Relaxed structures: In0.8125Al0.1875P/In0.375Al0.625P on In0.375Ga0.625As(001)

Each layer is strained to the substrate's lattice, and an alloy is one quasirandom cell.

A superlattice of the two layers (Al20In28P48), relaxed in r2SCAN:
96
Lattice="8.2222 0 0 0 8.2222 0 0 0 33.5545" pbc="T T T"
Al 4.132 4.173 0.749
In 8.196 4.179 0.723
In 4.134 8.15 0.724
In 8.193 8.146 0.76
P 2.151 4.147 2.064
P 6.067 4.246 2.164
P 2.071 8.198 2.184
P 6.142 8.095 2.285
In 2.095 2.098 3.575
In 6.13 2.094 3.58
In 2.092 6.132 3.64
Al 6.131 6.133 3.636
P 0.003 2.063 5.01
P 8.12 6.153 4.958
P 4.111 2.16 5.128
P 4.215 6.062 5.076
Al 4.128 4.121 6.479
In 8.207 4.121 6.48
In 4.126 8.211 6.48
In 8.204 8.207 6.478
P 2.161 4.122 7.84
P 6.061 4.108 7.867
P 6.157 0.001 7.985
P 2.064 8.216 7.957
In 2.096 2.095 9.407
In 6.131 2.093 9.413
In 2.094 6.131 9.406
In 6.128 6.128 9.411
P 0 6.148 10.84
P 8.215 2.073 10.854
P 4.124 2.153 10.975
P 4.11 6.069 10.961
Al 4.125 4.119 12.329
In 8.2 8.214 12.321
In 8.201 4.118 12.353
In 4.128 8.215 12.356
P 2.17 4.094 13.676
P 2.044 0.02 13.791
P 6.045 4.198 13.761
P 6.173 8.137 13.875
In 2.094 2.094 15.249
In 6.131 2.091 15.238
In 2.091 6.133 15.182
Al 6.132 6.133 15.175
P 8.119 6.045 16.501
P 4.216 6.168 16.618
P 8.219 2.164 16.693
P 4.117 2.053 16.808
Al 4.132 4.171 17.963
Al 8.201 4.172 17.957
Al 4.132 8.16 17.979
In 8.2 8.154 17.963
P 2.057 4.245 19.205
P 6.166 4.225 19.253
P 2.165 8.097 19.319
P 6.054 8.114 19.368
In 2.092 2.093 20.621
In 6.131 2.093 20.671
Al 2.087 6.134 20.671
Al 6.136 6.133 20.689
P 0.004 6.162 21.909
P 4.106 6.05 22.024
P 0.013 2.052 22.06
P 4.098 2.16 22.176
In 0.005 4.143 23.48
Al 4.107 4.136 23.481
In 0.005 8.183 23.48
In 4.107 8.185 23.483
P 2.166 4.123 24.877
P 6.057 4.122 24.871
P 2.055 8.217 24.99
P 6.167 8.217 24.984
Al 2.087 2.089 26.19
Al 6.135 2.089 26.188
Al 2.087 6.139 26.179
Al 6.135 6.139 26.178
P 0.001 2.165 27.417
P 0.002 6.056 27.367
P 4.11 2.057 27.527
P 4.109 6.167 27.48
Al 0.004 4.14 28.766
Al 4.108 4.141 28.779
In 0.005 8.195 28.781
Al 4.108 8.194 28.789
P 6.168 4.208 30.031
P 2.055 4.2 30.051
P 6.055 8.129 30.146
P 2.17 8.137 30.166
In 2.093 2.092 31.525
In 6.133 2.092 31.477
Al 2.087 6.134 31.463
Al 6.137 6.133 31.452
P 8.217 6.172 32.681
P 4.117 6.041 32.793
P 8.201 2.043 32.922
P 4.138 2.166 33.035
